Relaxed structures from a DFT study of interstitial H in amorphous In-Ga oxide (In:Ga = 1:2)

They can include metastable forms and reference structures, such as a clean host or a free molecule. Learned potentials proposed many of the starting structures, and made any amorphous part.

A periodic cell (Ga48HIn24O108, charge -1), relaxed in r2SCAN:
181
Lattice="13.1128 0 0 0 13.1128 0 0 0 13.1128" pbc="T T T"
Ga 6.168 8.593 0.007
In 11.655 10.639 0.323
O 1.992 11.086 0.336
In 7.029 5.061 0.446
Ga 1.995 6.972 0.359
O 11.342 7.362 0.483
O 8.12 3.221 0.584
O 3.404 5.825 0.642
Ga 1.03 12.718 0.644
O 10.927 4.188 0.673
O 3.035 2.796 0.918
In 0.187 3.881 0.862
In 9.325 7.709 0.926
O 7.697 8.987 0.954
O 5.859 0.755 1.079
In 11.227 0.976 1.069
O 4.717 8.798 1.103
In 3.971 10.992 1.3
O 10.111 9.845 1.459
Ga 4.203 1.52 1.582
O 13.03 1.845 1.587
O 1.012 7.668 1.729
Ga 9.414 3.764 1.801
In 8.348 10.967 1.797
H 11.396 5.114 2.031
Ga 12.361 7.162 1.993
O 3.472 13.01 2.062
In 3.79 4.467 2.226
O 8.372 5.291 2.164
O 5.657 5.787 2.208
O 12.569 10.336 2.307
O 10.81 12.552 2.418
O 10.132 2.247 2.466
Ga 4.835 7.572 2.518
O 5.842 11.265 2.465
O 0.705 12.733 2.52
O 8.209 12.948 2.555
Ga 6.418 13.084 2.699
O 11.777 5.613 2.79
O 4.753 2.696 2.931
O 9.91 7.739 2.957
O 2.875 10.394 3.001
In 1.196 9.255 3.096
Ga 10.918 9.353 3.134
Ga 0.557 4.667 3.29
O 3.294 7.098 3.322
Ga 0.2 1.466 3.401
Ga 12.254 11.845 3.45
Ga 6.909 5.298 3.576
O 12.398 8.216 3.584
O 2.369 4.14 3.686
O 5.935 8.417 3.756
O 8.088 10.191 3.784
In 2.399 12.372 3.761
In 9.758 0.718 3.858
O 12.778 3.169 4.042
O 7.147 3.53 4.041
Ga 6.234 10.216 3.959
O 5.939 0.566 4.38
O 1.83 1.285 4.368
Ga 9.632 6.574 4.355
O 10.775 10.649 4.446
O 12.077 0.441 4.459
Ga 5.728 2.413 4.575
O 7.81 6.555 4.582
O 9.948 4.776 4.701
O 0.492 5.805 4.749
O 0.366 11.324 4.919
Ga 2.604 2.83 4.958
O 5.453 5.754 4.996
Ga 11.336 3.565 5.096
Ga 3.09 7.364 5.117
Ga 9.063 11.05 5.056
O 1.599 8.525 5.165
O 8.605 12.789 5.278
O 10.098 2.211 5.411
Ga 6.279 7.419 5.38
In 12.657 7.466 5.548
O 4.323 3.139 5.615
O 6.017 11.05 5.573
O 2.871 11.706 5.605
In 8.468 3.431 5.684
O 10.486 7.499 5.743
O 4.562 8.206 5.958
Ga 6.93 0.106 6.184
Ga 4.364 4.94 6.249
O 2.787 5.9 6.211
O 6.845 2.051 6.297
In 12.82 12.788 6.318
Ga 0.975 5.102 6.419
Ga 4.461 11.515 6.417
O 1.757 3.42 6.507
In 1.484 10.163 6.465
O 12.225 4.213 6.559
O 9.14 10.249 6.747
O 7.237 7.874 6.926
Ga 10.564 8.983 6.916
O 12.396 9.038 6.961
O 7.719 4.65 7.13
O 5.056 13.069 7.172
O 0.107 6.463 7.401
O 10.98 12.753 7.453
O 13.065 1.304 7.586
O 3.57 10.318 7.6
Ga 4.696 8.769 7.701
O 7.789 12.546 7.752
O 4.997 4.79 7.934
In 8.537 6.341 7.879
Ga 7.759 9.4 7.919
O 0.931 11.623 7.885
Ga 1.29 2.48 8.044
In 6.384 3.248 8.137
Ga 11.825 4.281 8.319
O 9.518 8.149 8.28
Ga 9.505 11.795 8.298
O 6.032 9.855 8.39
O 1.586 8.998 8.502
Ga 4.141 0.678 8.623
Ga 11.541 0.962 8.646
O 10.116 5.043 8.651
O 4.404 7.321 8.707
Ga 0.194 7.789 8.685
O 2.695 1.694 8.779
O 8.172 2.39 8.828
O 10.936 10.49 8.837
O 0.457 3.929 8.947
O 11.062 2.665 8.991
Ga 2.482 10.674 9.184
O 5.583 1.604 9.331
Ga 9.453 3.466 9.412
O 8.538 10.333 9.375
In 7.459 0.532 9.505
Ga 5.443 5.847 9.486
In 12.706 11.248 9.456
O 7.278 6.582 9.626
Ga 10.205 9.043 9.804
O 3.704 12.31 9.8
O 9.488 13.05 9.801
O 11.9 8.217 9.883
O 1.063 6.775 10.114
O 12.122 0.026 10.166
O 6.111 4.121 10.15
In 2.972 7.678 10.223
O 3.594 9.678 10.32
In 5.365 10.659 10.263
O 1.263 10.951 10.606
O 6.693 12.149 10.765
In 0.809 4.717 10.873
O 4.379 6.302 10.972
O 11.759 5.399 11.058
Ga 5.571 2.677 11.163
O 9.376 3.574 11.242
O 2.825 4 11.294
Ga 7.924 7.108 11.257
O 9.206 8.496 11.307
Ga 10.642 12.863 11.26
O 6.481 9.388 11.507
In 8.267 10.578 11.489
Ga 3.464 12.959 11.574
O 7.054 1.473 11.66
O 4.15 1.589 11.702
In 12.462 7.337 11.725
O 10.343 11.111 11.777
Ga 10.409 4.873 12.14
Ga 1.482 9.907 12.143
O 0.578 3.021 12.151
Ga 4.058 5.018 12.187
O 2.377 8.292 12.249
Ga 8.627 2.222 12.284
Ga 2.396 2.431 12.287
O 12.86 9.346 12.366
O 1.988 0.534 12.45
O 10.026 1.029 12.475
O 8.979 6.053 12.508
O 4.677 11.885 12.524
O 6.589 6.872 12.566
Ga 6.363 12.908 12.592
O 0.67 5.927 12.733
O 5.438 3.935 12.756
O 7.745 11.796 13.111
O 12.396 12.565 13.091

A periodic cell (Ga48HIn24O108, charge -1), relaxed in HSE06:
181
Lattice="13.1128 0 0 0 13.1128 0 0 0 13.1128" pbc="T T T"
Ga 6.19 8.598 0.018
In 11.663 10.632 0.327
O 2.004 11.093 0.312
Ga 1.995 6.969 0.358
In 7.017 5.066 0.452
O 11.351 7.381 0.483
O 8.117 3.241 0.556
O 3.387 5.802 0.641
Ga 1.03 12.706 0.64
O 10.914 4.202 0.685
O 3.057 2.778 0.911
In 0.177 3.868 0.87
In 9.343 7.712 0.929
O 7.725 8.978 0.953
O 5.862 0.741 1.088
In 11.216 0.962 1.074
O 4.746 8.803 1.116
In 3.968 11.003 1.309
O 10.126 9.854 1.468
Ga 4.212 1.503 1.594
O 12.989 1.855 1.602
O 1.008 7.659 1.723
Ga 9.398 3.76 1.788
In 8.36 10.957 1.787
H 11.402 5.112 2.024
Ga 12.36 7.16 1.994
O 3.481 13.005 2.085
In 3.784 4.437 2.204
O 8.341 5.272 2.161
O 5.629 5.789 2.22
O 12.581 10.339 2.314
O 10.09 2.23 2.444
O 10.819 12.564 2.437
Ga 4.836 7.583 2.536
O 5.826 11.265 2.479
O 0.708 12.748 2.513
O 8.214 12.92 2.553
Ga 6.428 13.069 2.704
O 11.776 5.613 2.78
O 4.753 2.692 2.928
O 9.924 7.734 2.945
O 2.839 10.413 2.974
In 1.208 9.231 3.089
Ga 10.932 9.356 3.133
Ga 0.552 4.672 3.292
O 3.281 7.18 3.336
Ga 0.191 1.475 3.407
Ga 12.265 11.851 3.45
Ga 6.891 5.305 3.577
O 12.407 8.217 3.576
O 2.369 4.152 3.67
O 5.934 8.423 3.778
O 8.087 10.204 3.776
In 2.382 12.377 3.762
In 9.754 0.719 3.851
O 12.772 3.18 4.048
Ga 6.241 10.219 3.962
O 7.125 3.545 4.059
Ga 9.626 6.568 4.339
O 5.967 0.578 4.379
O 1.831 1.302 4.352
O 10.771 10.645 4.44
O 12.08 0.452 4.464
Ga 5.719 2.414 4.578
O 7.807 6.558 4.569
O 9.938 4.773 4.687
O 0.485 5.816 4.744
O 0.358 11.356 4.928
Ga 2.591 2.847 4.951
O 5.457 5.767 5.002
Ga 11.327 3.576 5.097
Ga 3.091 7.388 5.133
Ga 9.066 11.051 5.051
O 1.595 8.548 5.171
O 8.611 12.789 5.269
O 10.082 2.224 5.388
Ga 6.286 7.421 5.391
In 12.667 7.486 5.544
O 4.311 3.151 5.599
O 6.012 11.049 5.571
O 2.879 11.683 5.582
In 8.46 3.439 5.669
O 10.498 7.482 5.71
O 4.568 8.198 5.985
Ga 6.943 0.118 6.186
Ga 4.367 4.946 6.243
O 2.792 5.902 6.195
O 6.845 2.059 6.305
In 12.794 12.8 6.32
Ga 0.973 5.119 6.408
Ga 4.461 11.518 6.41
O 1.741 3.434 6.5
In 1.467 10.189 6.457
O 12.211 4.234 6.559
O 9.141 10.235 6.736
O 7.258 7.861 6.932
Ga 10.54 8.952 6.871
O 12.357 9.052 6.934
O 7.769 4.625 7.158
O 5.052 13.065 7.17
O 0.135 6.491 7.383
O 10.983 12.746 7.483
O 13.062 1.309 7.588
O 3.577 10.329 7.605
Ga 4.678 8.767 7.721
O 7.802 12.557 7.749
O 5.036 4.798 7.912
In 8.536 6.331 7.907
Ga 7.758 9.4 7.908
O 0.903 11.651 7.856
Ga 1.288 2.488 8.037
In 6.394 3.24 8.142
Ga 11.815 4.261 8.316
O 9.532 8.136 8.266
Ga 9.508 11.787 8.326
O 6.032 9.829 8.401
O 1.558 9.04 8.458
Ga 4.141 0.668 8.625
Ga 11.553 0.961 8.657
O 2.7 1.691 8.735
O 10.122 5.039 8.675
O 4.397 7.313 8.725
Ga 0.223 7.784 8.691
O 8.154 2.386 8.879
O 10.942 10.507 8.91
O 11.042 2.654 8.97
O 0.439 3.921 8.959
Ga 2.491 10.65 9.181
O 5.586 1.591 9.325
Ga 9.449 3.463 9.418
O 8.533 10.332 9.354
In 12.722 11.276 9.437
In 7.449 0.516 9.503
Ga 5.446 5.834 9.485
O 7.284 6.557 9.643
Ga 10.232 9.014 9.784
O 3.7 12.304 9.809
O 9.463 13.03 9.826
O 11.916 8.18 9.879
O 6.082 4.103 10.141
O 1.107 6.778 10.098
O 12.107 0.026 10.179
In 3.003 7.658 10.264
O 3.61 9.657 10.303
In 5.374 10.642 10.263
O 1.264 10.928 10.585
O 6.681 12.14 10.762
In 0.804 4.721 10.877
O 4.399 6.287 10.984
O 11.767 5.402 11.082
Ga 5.575 2.661 11.162
O 9.391 3.57 11.246
O 2.811 4.003 11.299
Ga 7.936 7.108 11.263
O 9.207 8.5 11.272
Ga 10.627 12.856 11.269
O 6.49 9.396 11.518
In 8.276 10.577 11.468
Ga 3.467 12.96 11.577
O 7.05 1.461 11.671
O 4.136 1.595 11.679
In 12.46 7.337 11.731
O 10.323 11.127 11.825
Ga 10.408 4.873 12.147
Ga 1.478 9.906 12.138
O 0.585 3.034 12.163
Ga 4.053 5.003 12.188
Ga 8.626 2.219 12.277
Ga 2.395 2.43 12.289
O 2.386 8.3 12.26
O 12.861 9.348 12.363
O 1.992 0.534 12.458
O 10.027 1.032 12.481
O 8.998 6.071 12.511
O 4.673 11.897 12.539
O 6.611 6.877 12.577
Ga 6.365 12.891 12.598
O 0.677 5.95 12.707
O 5.444 3.94 12.75
O 7.73 11.761 13.106
O 12.396 12.554 13.11

A periodic cell (Ga48HIn24O108, charge -1), relaxed in r2SCAN:
181
Lattice="13.1128 0 0 0 13.1128 0 0 0 13.1128" pbc="T T T"
O 4.578 9.507 0.115
O 7.691 11.805 0.058
O 10.895 3.973 0.188
Ga 6.176 8.409 0.244
Ga 1.745 6.923 0.283
O 1.879 11.096 0.312
In 11.554 10.732 0.402
O 8.161 3.165 0.605
In 12.941 3.977 0.594
In 6.985 4.902 0.635
O 3.144 5.758 0.623
Ga 1.018 12.739 0.603
O 11.121 7.289 0.837
O 3.076 2.894 0.926
In 11.262 1.041 1.032
O 5.785 0.809 1.161
O 7.61 9.053 1.201
In 9.057 7.533 1.317
In 3.901 11.174 1.256
O 10.067 9.824 1.536
O 12.98 2.137 1.638
Ga 9.607 3.837 1.597
Ga 4.131 1.572 1.674
O 1.013 7.716 1.732
O 8.699 5.42 1.901
In 8.347 10.997 1.858
Ga 12.427 7.044 2.064
O 3.314 13.082 2.064
O 12.756 5.244 2.241
In 3.688 4.572 2.336
O 5.703 5.438 2.313
O 12.526 10.327 2.338
O 10.756 12.58 2.304
O 10.194 2.329 2.416
Ga 4.982 7.473 2.379
O 0.581 12.868 2.448
O 5.75 11.289 2.507
O 8.164 13.008 2.563
Ga 6.371 13.081 2.735
O 2.815 10.427 2.916
O 4.521 2.684 3.127
In 1.136 9.302 3.111
O 9.814 7.777 3.249
Ga 10.903 9.32 3.171
Ga 0.126 1.517 3.403
O 3.499 6.798 3.359
Ga 12.164 11.876 3.397
O 2.149 4.021 3.582
O 12.356 8.102 3.608
Ga 0.447 4.614 3.738
In 9.709 0.786 3.809
O 5.817 8.424 3.845
O 8.026 10.241 3.836
In 2.264 12.349 3.773
Ga 6.626 5.173 3.913
Ga 6.178 10.219 3.981
O 7.096 3.436 4.087
O 12.623 3.129 4.229
O 5.843 0.512 4.41
O 11.952 0.459 4.396
O 1.732 1.261 4.405
O 10.733 10.722 4.39
O 7.688 6.511 4.555
Ga 9.526 6.578 4.594
Ga 5.632 2.345 4.67
O 9.932 4.789 4.788
O 0.385 11.401 4.769
Ga 2.586 2.798 4.925
O 0.363 5.797 5.051
Ga 3.098 7.307 5.114
O 1.635 8.517 5.118
Ga 9.041 11.091 5.078
O 5.382 5.734 5.22
O 8.564 12.834 5.263
Ga 11.258 3.579 5.377
Ga 6.224 7.462 5.449
O 10.029 2.195 5.484
O 5.995 11.039 5.624
O 2.865 11.57 5.561
O 4.24 3.163 5.698
In 12.621 7.532 5.66
In 8.388 3.361 5.768
O 10.434 7.439 5.967
O 4.514 8.155 6.075
Ga 6.854 0.019 6.172
In 12.715 12.811 6.237
O 6.721 1.995 6.304
O 2.702 5.912 6.305
O 1.644 3.424 6.387
Ga 4.236 4.926 6.446
In 1.388 10.188 6.447
Ga 4.409 11.44 6.451
O 12.324 9.329 6.625
O 12.091 4.306 6.824
Ga 0.865 5.104 6.777
O 9.111 10.271 6.763
O 7.266 7.869 6.946
Ga 10.558 9.057 6.975
O 7.592 4.652 7.128
O 4.984 13.019 7.168
O 10.893 12.752 7.41
O 12.948 1.374 7.48
O 0.09 6.655 7.544
O 3.544 10.255 7.675
O 0.82 11.795 7.683
O 7.717 12.465 7.736
Ga 4.695 8.723 7.811
Ga 1.264 2.436 7.912
In 8.534 6.326 7.919
Ga 7.776 9.387 7.986
In 6.278 3.183 8.129
O 4.908 4.747 8.106
Ga 9.467 11.796 8.284
O 9.505 8.179 8.353
O 1.305 9.277 8.54
O 6.047 9.765 8.527
Ga 4.079 0.624 8.605
Ga 11.5 0.942 8.597
O 8.08 2.21 8.607
O 9.933 4.935 8.646
O 2.672 1.694 8.671
O 0.66 4.031 8.743
Ga 11.79 4.304 8.651
O 11.005 10.443 8.771
O 4.503 7.261 8.857
Ga 0.348 7.753 8.969
O 11.007 2.606 9.08
Ga 9.294 3.31 9.236
Ga 2.566 10.642 9.297
In 12.802 11.229 9.314
O 5.527 1.538 9.352
O 8.582 10.376 9.404
In 7.374 0.415 9.492
Ga 5.602 5.817 9.621
O 7.368 6.617 9.721
Ga 10.273 9.098 9.808
O 3.576 12.304 9.791
O 9.457 13.062 9.784
O 11.923 8.106 9.996
O 1.429 6.72 10.07
O 12.13 13.092 10.079
O 6.219 4.063 10.164
O 3.654 9.611 10.376
O 11.939 4.9 10.488
In 3.232 7.596 10.479
In 5.496 10.398 10.525
O 1.243 10.927 10.647
In 0.956 4.757 10.734
O 6.693 12.033 10.813
O 9.133 3.472 11.07
Ga 5.562 2.664 11.157
Ga 10.672 12.904 11.211
O 2.91 4.097 11.259
O 4.737 6.371 11.27
Ga 8.215 7.221 11.262
O 9.42 8.697 11.393
Ga 3.404 13.04 11.513
O 4.068 1.679 11.622
Ga 10.486 4.603 11.592
O 6.734 9.069 11.601
In 8.325 10.591 11.571
O 6.998 1.417 11.678
O 9.838 6.282 11.707
O 10.345 11.212 11.827
In 11.755 7.378 11.956
O 0.67 3.104 12.08
Ga 1.278 9.877 12.191
Ga 8.591 2.169 12.273
Ga 2.437 2.506 12.314
Ga 4.079 5.016 12.296
O 2.334 8.314 12.337
O 10.053 1.068 12.43
O 1.966 0.608 12.46
O 12.685 9.285 12.497
O 4.635 12.094 12.506
O 0.318 5.984 12.63
Ga 6.329 12.936 12.644
O 5.45 3.897 12.772
O 7.369 6.805 12.899
H 3.792 8.975 12.97
O 12.382 12.638 13.06

A periodic cell (Ga48HIn24O108, charge -1), relaxed in HSE06:
181
Lattice="13.1128 0 0 0 13.1128 0 0 0 13.1128" pbc="T T T"
O 7.671 11.769 0.049
O 4.596 9.521 0.134
O 10.876 4.007 0.19
Ga 1.745 6.925 0.27
Ga 6.186 8.4 0.263
O 1.88 11.107 0.294
In 11.56 10.732 0.414
O 8.14 3.182 0.583
In 12.908 3.972 0.596
In 6.967 4.908 0.631
O 3.135 5.752 0.618
Ga 1.012 12.739 0.612
O 11.118 7.301 0.833
O 3.097 2.877 0.932
In 11.251 1.034 1.047
O 5.798 0.803 1.183
O 7.64 9.029 1.196
In 9.06 7.504 1.326
In 3.895 11.182 1.265
Ga 9.583 3.83 1.581
O 10.079 9.857 1.554
Ga 4.144 1.555 1.694
O 12.946 2.142 1.65
O 1.01 7.734 1.709
In 8.334 10.973 1.849
O 8.683 5.411 1.895
Ga 12.433 7.051 2.047
O 3.332 13.074 2.101
O 12.793 5.257 2.221
In 3.687 4.547 2.31
O 5.688 5.416 2.308
O 10.773 12.61 2.349
O 10.156 2.322 2.4
Ga 4.981 7.473 2.385
O 12.534 10.34 2.354
O 5.744 11.283 2.519
O 0.59 12.876 2.459
O 8.172 12.969 2.568
Ga 6.383 13.066 2.746
O 2.784 10.444 2.905
O 4.523 2.681 3.133
In 1.136 9.297 3.099
O 9.827 7.77 3.236
Ga 10.907 9.323 3.171
Ga 0.121 1.519 3.413
O 3.502 6.821 3.357
Ga 12.173 11.883 3.418
O 2.159 4.04 3.578
O 12.365 8.104 3.593
Ga 0.453 4.62 3.727
In 9.708 0.784 3.807
O 8.027 10.244 3.837
In 2.255 12.353 3.785
Ga 6.616 5.174 3.903
O 5.824 8.424 3.852
Ga 6.183 10.216 3.986
O 7.084 3.445 4.1
O 12.614 3.147 4.214
O 5.877 0.524 4.417
O 11.97 0.466 4.426
O 1.739 1.279 4.391
O 10.737 10.71 4.402
O 7.688 6.504 4.535
Ga 9.523 6.578 4.581
Ga 5.63 2.348 4.677
O 9.926 4.796 4.795
O 0.378 11.414 4.799
Ga 2.582 2.813 4.92
O 0.338 5.794 5.043
Ga 3.101 7.312 5.108
O 1.635 8.527 5.109
Ga 9.045 11.093 5.071
O 5.393 5.735 5.22
O 8.576 12.834 5.261
Ga 11.252 3.588 5.367
Ga 6.234 7.455 5.446
O 10.014 2.211 5.456
In 12.64 7.546 5.648
O 5.987 11.043 5.617
O 2.86 11.564 5.563
O 4.234 3.172 5.69
In 8.383 3.373 5.755
O 10.461 7.448 5.919
O 4.52 8.144 6.071
Ga 6.87 0.037 6.177
O 6.725 2.008 6.314
O 2.702 5.908 6.28
In 12.706 12.8 6.258
O 1.626 3.433 6.375
Ga 4.238 4.932 6.437
Ga 4.412 11.458 6.442
In 1.391 10.184 6.454
O 12.325 9.31 6.661
O 12.083 4.29 6.827
Ga 0.846 5.104 6.76
O 9.124 10.262 6.754
O 7.304 7.845 6.928
Ga 10.551 9.033 6.931
O 7.627 4.628 7.155
O 4.988 13.023 7.173
O 10.901 12.753 7.447
O 12.976 1.346 7.508
O 0.095 6.652 7.527
O 3.58 10.28 7.683
O 0.798 11.762 7.7
O 7.729 12.476 7.735
Ga 4.678 8.723 7.796
Ga 1.267 2.451 7.906
In 8.523 6.311 7.953
Ga 7.799 9.371 7.959
In 6.28 3.178 8.14
O 4.938 4.759 8.083
O 9.53 8.166 8.329
Ga 9.468 11.791 8.313
O 1.402 9.214 8.499
O 6.069 9.721 8.497
Ga 4.074 0.622 8.609
Ga 11.517 0.953 8.607
O 2.706 1.732 8.61
O 8.059 2.203 8.656
Ga 11.785 4.296 8.654
O 9.931 4.936 8.665
O 0.648 4.024 8.75
O 11.005 10.473 8.833
O 4.498 7.272 8.854
Ga 0.372 7.749 8.95
O 10.987 2.604 9.056
Ga 9.284 3.309 9.237
Ga 2.577 10.631 9.295
In 12.785 11.282 9.343
O 5.526 1.526 9.357
O 8.566 10.363 9.384
In 7.351 0.394 9.495
Ga 5.589 5.818 9.616
O 7.362 6.614 9.732
Ga 10.305 9.067 9.784
O 3.513 12.331 9.794
O 9.417 13.034 9.82
O 11.954 8.096 9.994
O 12.105 0.006 10.112
O 1.436 6.71 10.063
O 6.185 4.057 10.159
O 3.688 9.619 10.375
O 11.936 4.872 10.49
In 3.221 7.61 10.459
In 5.559 10.322 10.472
O 1.224 10.864 10.618
In 0.946 4.759 10.736
O 6.664 12.002 10.807
O 9.139 3.47 11.071
Ga 5.552 2.655 11.158
O 4.708 6.372 11.247
Ga 10.639 12.915 11.23
O 2.887 4.103 11.272
Ga 8.206 7.25 11.268
O 9.429 8.712 11.359
Ga 3.396 13.049 11.522
O 4.043 1.692 11.601
Ga 10.473 4.622 11.586
O 6.765 9.038 11.607
In 8.342 10.595 11.552
O 6.984 1.401 11.69
O 9.85 6.308 11.685
O 10.329 11.239 11.875
In 11.763 7.389 11.957
O 0.671 3.125 12.106
Ga 1.273 9.872 12.196
Ga 8.575 2.172 12.266
Ga 2.432 2.513 12.329
Ga 4.068 5.024 12.283
O 2.336 8.317 12.324
O 10.044 1.084 12.448
O 1.962 0.615 12.479
O 12.678 9.295 12.504
O 4.614 12.136 12.544
O 0.307 6.005 12.62
Ga 6.32 12.917 12.656
O 5.443 3.915 12.758
O 7.379 6.791 12.9
H 3.82 9 12.961
O 12.376 12.634 13.093
